Relaxed structures from a DFT study of Hf(NMe2)4 adsorbed on bare Pd(111)

They can include metastable forms and reference structures, such as a clean host or a free molecule. Learned potentials proposed many of the starting structures, and made any amorphous part.

A slab (C8H24HfN4Pd64), relaxed in r2SCAN+rVV10 with the first 32 atoms held:
101
Lattice="11.0037 0 0 -5.5019 9.5295 0 0 0 31" pbc="T T F"
Pd 0 1.589 5
Pd 2.751 1.589 5
Pd 5.503 1.589 5
Pd 8.254 1.589 5
Pd -1.375 3.971 5
Pd 1.375 3.971 5
Pd 4.127 3.971 5
Pd 6.878 3.971 5
Pd -2.751 6.354 5
Pd 0 6.354 5
Pd 2.751 6.354 5
Pd 5.503 6.354 5
Pd -4.127 8.736 5
Pd -1.375 8.736 5
Pd 1.375 8.736 5
Pd 4.127 8.736 5
Pd 1.375 0.794 7.246
Pd 4.127 0.794 7.246
Pd 6.878 0.794 7.246
Pd 9.629 0.794 7.246
Pd 0 3.177 7.246
Pd 2.751 3.177 7.246
Pd 5.503 3.177 7.246
Pd 8.254 3.177 7.246
Pd -1.375 5.559 7.246
Pd 1.375 5.559 7.246
Pd 4.127 5.559 7.246
Pd 6.878 5.559 7.246
Pd -2.751 7.942 7.246
Pd 0 7.942 7.246
Pd 2.751 7.942 7.246
Pd 5.503 7.942 7.246
Pd 6.886 2.378 9.447
Pd -1.373 2.389 9.465
Pd 1.373 2.38 9.454
Pd 4.128 2.38 9.459
Pd -2.741 4.794 9.502
Pd -0.002 4.789 9.504
Pd 2.752 4.763 9.46
Pd 5.505 4.763 9.459
Pd -4.097 7.138 9.506
Pd 1.354 7.137 9.499
Pd 4.128 7.151 9.451
Pd -5.492 9.524 9.468
Pd -2.731 9.511 9.504
Pd -0.019 9.507 9.498
Pd 2.747 9.524 9.464
Pd -1.371 7.145 9.694
Pd -0.001 1.58 11.732
Pd 2.734 1.614 11.698
Pd 5.526 1.613 11.687
Pd 8.271 1.577 11.723
Pd -1.369 3.935 11.717
Pd 1.396 3.938 11.704
Pd 6.867 3.934 11.689
Pd 4.128 3.967 11.726
Pd 2.786 6.349 11.695
Pd 5.471 6.351 11.69
Pd -4.147 8.747 11.728
Pd 1.408 8.747 11.712
Pd 4.133 8.741 11.729
Pd 0.057 6.319 11.946
Pd -1.374 8.796 11.942
Pd -2.794 6.321 11.959
H 5.253 1.526 13.96
H 6.863 4.143 13.964
H 2.57 6.229 13.997
H 5.648 6.182 13.98
H 2.855 1.431 14.127
N -3.245 6.058 14.132
N 0.456 6.099 14.078
N -1.374 9.264 14.074
H 6.222 0.064 14.191
H 8.611 4.117 14.22
H -0.414 4.169 14.218
H 1.346 4.176 14.155
Hf -1.408 7.132 14.238
H 6.46 7.734 14.214
H 1.747 7.779 14.207
H -3.484 9.415 14.237
C 5.281 0.543 14.47
C 7.697 4.643 14.497
C 1.713 6.725 14.491
C 6.488 6.682 14.501
C 2.92 0.414 14.552
C 0.47 4.713 14.556
H 2.939 0.489 15.649
H 5.265 0.733 15.552
H 7.518 4.52 15.575
H 1.851 6.625 15.577
H 6.304 6.595 15.582
H 0.517 4.694 15.655
N -1.43 7.133 16.31
H 0.387 8.217 16.292
H -3.175 6.079 16.823
C -0.34 7.802 16.993
C -2.345 6.6 17.292
H -0.702 8.632 17.619
H 0.205 7.113 17.658
H -2.764 7.397 17.926
H -1.842 5.889 17.967

The free adsorbate (C8H24HfN4), relaxed in r2SCAN+rVV10:
37
C8H24HfN4
Hf 0.028 -0.008 0.034
C 0.945 1.392 -2.569
N 1.324 0.847 -1.283
C 2.757 0.901 -1.08
H 1.238 2.448 -2.663
H 1.417 0.847 -3.4
H -0.138 1.333 -2.711
H 3.026 0.468 -0.112
H 3.131 1.936 -1.099
H 3.302 0.347 -1.859
C -1.769 1.09 2.119
N -0.676 1.462 1.242
C -0.341 2.863 1.352
H -2.682 1.666 1.905
H -2.019 0.029 2.001
H -1.518 1.252 3.178
H 0.474 3.111 0.671
H -0.026 3.126 2.372
H -1.2 3.507 1.106
C -1.804 -2.218 -1.247
N -1.557 -0.822 -0.966
C -2.624 0.02 -1.464
H -0.998 -2.842 -0.853
H -1.88 -2.411 -2.328
H -2.744 -2.566 -0.791
H -2.442 1.069 -1.211
H -2.723 -0.047 -2.559
H -3.599 -0.257 -1.033
C 1.699 -2.418 0.352
N 0.997 -1.416 1.129
C 1.147 -1.616 2.55
H 1.59 -2.224 -0.724
H 2.778 -2.424 0.569
H 1.317 -3.432 0.541
H 0.611 -0.841 3.102
H 0.754 -2.593 2.868
H 2.203 -1.578 2.857

A slab (C8H24HfN4Pd64), relaxed in rev-vdW-DF2 with the first 32 atoms held:
101
Lattice="11.0752 0 0 -5.5376 9.5914 0 0 0 31.2015" pbc="T T F"
Pd 0 1.599 5.032
Pd 2.769 1.599 5.032
Pd 5.539 1.599 5.032
Pd 8.308 1.599 5.032
Pd -1.384 3.997 5.032
Pd 1.384 3.997 5.032
Pd 4.154 3.997 5.032
Pd 6.923 3.997 5.032
Pd -2.769 6.395 5.032
Pd 0 6.395 5.032
Pd 2.769 6.395 5.032
Pd 5.539 6.395 5.032
Pd -4.154 8.793 5.032
Pd -1.384 8.793 5.032
Pd 1.384 8.793 5.032
Pd 4.154 8.793 5.032
Pd 1.384 0.799 7.293
Pd 4.154 0.799 7.293
Pd 6.923 0.799 7.293
Pd 9.692 0.799 7.293
Pd 0 3.198 7.293
Pd 2.769 3.198 7.293
Pd 5.539 3.198 7.293
Pd 8.308 3.198 7.293
Pd -1.384 5.595 7.293
Pd 1.384 5.595 7.293
Pd 4.154 5.595 7.293
Pd 6.923 5.595 7.293
Pd -2.769 7.994 7.293
Pd 0 7.994 7.293
Pd 2.769 7.994 7.293
Pd 5.539 7.994 7.293
Pd 2.767 0.001 9.53
Pd 5.538 0.007 9.527
Pd 8.301 0.001 9.528
Pd 11.072 0.002 9.536
Pd -1.383 2.401 9.527
Pd 1.382 2.403 9.53
Pd 4.151 2.401 9.533
Pd 2.772 4.797 9.531
Pd -4.156 7.197 9.529
Pd 4.147 7.193 9.532
Pd 6.924 2.421 9.573
Pd -0.001 4.813 9.568
Pd 5.555 4.79 9.577
Pd 8.296 4.792 9.571
Pd -1.376 7.187 9.568
Pd 1.363 7.184 9.576
Pd 0.003 1.597 11.804
Pd 2.766 1.601 11.806
Pd 5.531 1.595 11.793
Pd 8.324 1.583 11.789
Pd -1.373 3.982 11.821
Pd 1.39 3.981 11.796
Pd 4.147 3.997 11.801
Pd -2.783 6.416 11.82
Pd 2.774 6.397 11.805
Pd 5.529 6.419 11.798
Pd -4.157 8.798 11.806
Pd -1.397 8.809 11.787
Pd 1.391 8.802 11.796
Pd 4.153 8.794 11.811
Pd 6.94 4.004 11.984
Pd -0.021 6.39 11.983
H -1.059 2.205 14.062
N 6.972 4.029 14.094
N -0.073 6.366 14.093
H -3.1 8.202 14.069
H 7.78 2.062 14.224
H 4.845 4.217 14.204
Hf -2.09 5.198 14.215
H 2.053 6.176 14.222
H -0.871 8.337 14.218
H 5.995 2.14 14.321
H 1.143 4.625 14.254
H 5.754 5.768 14.252
H 0.911 8.25 14.331
C 6.937 2.654 14.611
C 5.767 4.716 14.579
C 1.128 5.676 14.586
C -0.035 7.741 14.612
C -0.801 2.454 15.11
C -3.367 7.949 15.113
H 0.298 2.333 15.21
H -4.466 8.074 15.205
N -1.215 3.804 15.448
N -2.965 6.593 15.445
H 6.995 2.673 15.719
H 5.736 4.682 15.685
H 1.147 5.703 15.693
H -0.104 7.721 15.719
H 9.794 1.699 15.767
H -2.888 8.696 15.779
C -0.805 4.132 16.804
C -3.39 6.259 16.795
H 6.609 6.481 16.935
H 0.272 3.915 16.953
H -0.962 5.197 17.031
H 7.834 5.192 17.017
H -1.361 3.536 17.557
H -2.837 6.847 17.557

A slab (C8H24HfN4Pd64), relaxed in vdW-DF2 with the first 32 atoms held:
101
Lattice="11.5682 0 0 -5.7841 10.0183 0 0 0 32.5903" pbc="T T F"
Pd 0 1.671 5.256
Pd 2.892 1.671 5.256
Pd 5.785 1.671 5.256
Pd 8.677 1.671 5.256
Pd -1.446 4.175 5.256
Pd 1.445 4.175 5.256
Pd 4.339 4.175 5.256
Pd 7.231 4.175 5.256
Pd -2.892 6.68 5.256
Pd 0 6.68 5.256
Pd 2.892 6.68 5.256
Pd 5.785 6.68 5.256
Pd -4.339 9.184 5.256
Pd -1.446 9.184 5.256
Pd 1.445 9.184 5.256
Pd 4.339 9.184 5.256
Pd 1.445 0.835 7.618
Pd 4.339 0.835 7.618
Pd 7.231 0.835 7.618
Pd 10.123 0.835 7.618
Pd 0 3.34 7.618
Pd 2.892 3.34 7.618
Pd 5.785 3.34 7.618
Pd 8.677 3.34 7.618
Pd -1.446 5.844 7.618
Pd 1.445 5.844 7.618
Pd 4.339 5.844 7.618
Pd 7.231 5.844 7.618
Pd -2.892 8.349 7.618
Pd 0 8.349 7.618
Pd 2.892 8.349 7.618
Pd 5.785 8.349 7.618
Pd 2.89 0 9.945
Pd 5.784 0.005 9.939
Pd 8.67 0.002 9.942
Pd 1.443 2.511 9.945
Pd 4.336 2.507 9.947
Pd 2.896 5.01 9.945
Pd 4.333 7.512 9.946
Pd 11.564 0.001 9.953
Pd -1.442 2.517 9.951
Pd 7.234 2.537 10.002
Pd -0.006 5.03 10.004
Pd 5.81 5 10.008
Pd 8.667 5.005 10.014
Pd -4.331 7.513 9.952
Pd -1.437 7.499 10.004
Pd 1.415 7.497 10.007
Pd 8.7 1.648 12.296
Pd 0.005 1.668 12.318
Pd 2.888 1.669 12.321
Pd 5.776 1.66 12.299
Pd 1.451 4.15 12.305
Pd 4.326 4.172 12.309
Pd 2.903 6.681 12.312
Pd 5.776 6.71 12.307
Pd -4.341 9.187 12.319
Pd -1.465 9.202 12.293
Pd 1.457 9.194 12.302
Pd 4.342 9.185 12.327
Pd -1.438 4.166 12.392
Pd -2.905 6.689 12.392
Pd 7.25 4.181 12.561
Pd -0.026 6.673 12.56
H -1.172 2.406 14.788
N 7.34 4.238 14.754
N -0.125 6.624 14.754
H -3.169 8.464 14.791
H 8.119 2.25 14.89
H 5.207 4.434 14.929
H 1.113 4.888 14.926
Hf -2.178 5.431 14.892
H 6.099 5.972 14.924
H 2.006 6.426 14.938
H -0.899 8.614 14.885
H 6.358 2.348 15.047
H 0.861 8.51 15.049
C 7.304 2.847 15.295
C 6.124 4.937 15.266
C 1.088 5.923 15.27
C -0.087 8.015 15.294
C -0.902 2.653 15.817
C -3.446 8.216 15.818
H 0.188 2.528 15.909
H -4.535 8.345 15.903
N -1.304 4.029 16.16
N -3.053 6.836 16.157
H 7.401 2.88 16.39
H 6.129 4.924 16.364
H 1.078 5.933 16.368
H -0.188 7.982 16.389
H 10.188 1.918 16.484
H -2.968 8.945 16.489
C -0.879 4.344 17.536
C -3.488 6.518 17.53
H 0.188 4.12 17.674
H 7.013 6.746 17.661
H -1.028 5.399 17.769
H 8.224 5.462 17.761
H -1.436 3.747 18.274
H -2.933 7.111 18.273

A slab (Pd64), relaxed in rev-vdW-DF2 with the first 32 atoms held:
64
Lattice="11.0752 0 0 -5.5376 9.5914 0 0 0 31.2015" pbc="T T F"
Pd 0 1.599 5.032
Pd 2.769 1.599 5.032
Pd 5.539 1.599 5.032
Pd 8.308 1.599 5.032
Pd -1.384 3.997 5.032
Pd 1.384 3.997 5.032
Pd 4.154 3.997 5.032
Pd 6.923 3.997 5.032
Pd -2.769 6.395 5.032
Pd 0 6.395 5.032
Pd 2.769 6.395 5.032
Pd 5.539 6.395 5.032
Pd -4.154 8.793 5.032
Pd -1.384 8.793 5.032
Pd 1.384 8.793 5.032
Pd 4.154 8.793 5.032
Pd 1.384 0.799 7.293
Pd 4.154 0.799 7.293
Pd 6.923 0.799 7.293
Pd 9.692 0.799 7.293
Pd 0 3.198 7.293
Pd 2.769 3.198 7.293
Pd 5.539 3.198 7.293
Pd 8.308 3.198 7.293
Pd -1.384 5.595 7.293
Pd 1.384 5.595 7.293
Pd 4.154 5.595 7.293
Pd 6.923 5.595 7.293
Pd -2.769 7.994 7.293
Pd 0 7.994 7.293
Pd 2.769 7.994 7.293
Pd 5.539 7.994 7.293
Pd -0.002 0.001 9.54
Pd 2.767 0.002 9.54
Pd 5.536 0.001 9.54
Pd 8.305 0.001 9.54
Pd -1.386 2.399 9.54
Pd 1.383 2.399 9.54
Pd 4.152 2.399 9.54
Pd 6.921 2.399 9.54
Pd -2.77 4.797 9.54
Pd -0.002 4.797 9.54
Pd 2.767 4.797 9.54
Pd 5.536 4.797 9.54
Pd -4.155 7.195 9.54
Pd -1.386 7.195 9.54
Pd 1.383 7.195 9.54
Pd 4.152 7.195 9.54
Pd 0.006 1.595 11.808
Pd 2.775 1.595 11.808
Pd 5.544 1.595 11.808
Pd 8.313 1.595 11.808
Pd -1.378 3.993 11.808
Pd 1.391 3.993 11.808
Pd 4.159 3.993 11.808
Pd 6.928 3.993 11.808
Pd -2.763 6.391 11.808
Pd 0.006 6.391 11.808
Pd 2.775 6.391 11.808
Pd 5.544 6.391 11.808
Pd -4.147 8.789 11.808
Pd -1.378 8.789 11.808
Pd 1.391 8.789 11.808
Pd 4.16 8.789 11.808

A slab (Pd64), relaxed in vdW-DF2 with the first 32 atoms held:
64
Lattice="11.5682 0 0 -5.7841 10.0183 0 0 0 32.5903" pbc="T T F"
Pd 0 1.671 5.256
Pd 2.892 1.671 5.256
Pd 5.785 1.671 5.256
Pd 8.677 1.671 5.256
Pd -1.446 4.175 5.256
Pd 1.445 4.175 5.256
Pd 4.339 4.175 5.256
Pd 7.231 4.175 5.256
Pd -2.892 6.68 5.256
Pd 0 6.68 5.256
Pd 2.892 6.68 5.256
Pd 5.785 6.68 5.256
Pd -4.339 9.184 5.256
Pd -1.446 9.184 5.256
Pd 1.445 9.184 5.256
Pd 4.339 9.184 5.256
Pd 1.445 0.835 7.618
Pd 4.339 0.835 7.618
Pd 7.231 0.835 7.618
Pd 10.123 0.835 7.618
Pd 0 3.34 7.618
Pd 2.892 3.34 7.618
Pd 5.785 3.34 7.618
Pd 8.677 3.34 7.618
Pd -1.446 5.844 7.618
Pd 1.445 5.844 7.618
Pd 4.339 5.844 7.618
Pd 7.231 5.844 7.618
Pd -2.892 8.349 7.618
Pd 0 8.349 7.618
Pd 2.892 8.349 7.618
Pd 5.785 8.349 7.618
Pd 0.001 0 9.967
Pd 2.893 0 9.967
Pd 5.785 0 9.967
Pd 8.677 0 9.967
Pd -1.445 2.504 9.967
Pd 1.447 2.505 9.967
Pd 4.339 2.505 9.966
Pd 7.231 2.505 9.967
Pd -2.891 5.009 9.967
Pd 0.001 5.009 9.967
Pd 2.893 5.009 9.967
Pd 5.785 5.009 9.967
Pd -4.337 7.514 9.967
Pd -1.445 7.514 9.967
Pd 1.447 7.514 9.967
Pd 4.339 7.514 9.967
Pd 0.011 1.664 12.339
Pd 2.903 1.664 12.339
Pd 5.795 1.664 12.339
Pd 8.687 1.664 12.339
Pd -1.435 4.168 12.339
Pd 1.457 4.168 12.339
Pd 4.349 4.168 12.339
Pd 7.241 4.168 12.339
Pd -2.881 6.673 12.339
Pd 0.011 6.673 12.339
Pd 2.903 6.673 12.339
Pd 5.795 6.673 12.339
Pd -4.327 9.178 12.339
Pd -1.435 9.178 12.339
Pd 1.457 9.178 12.339
Pd 4.349 9.178 12.339
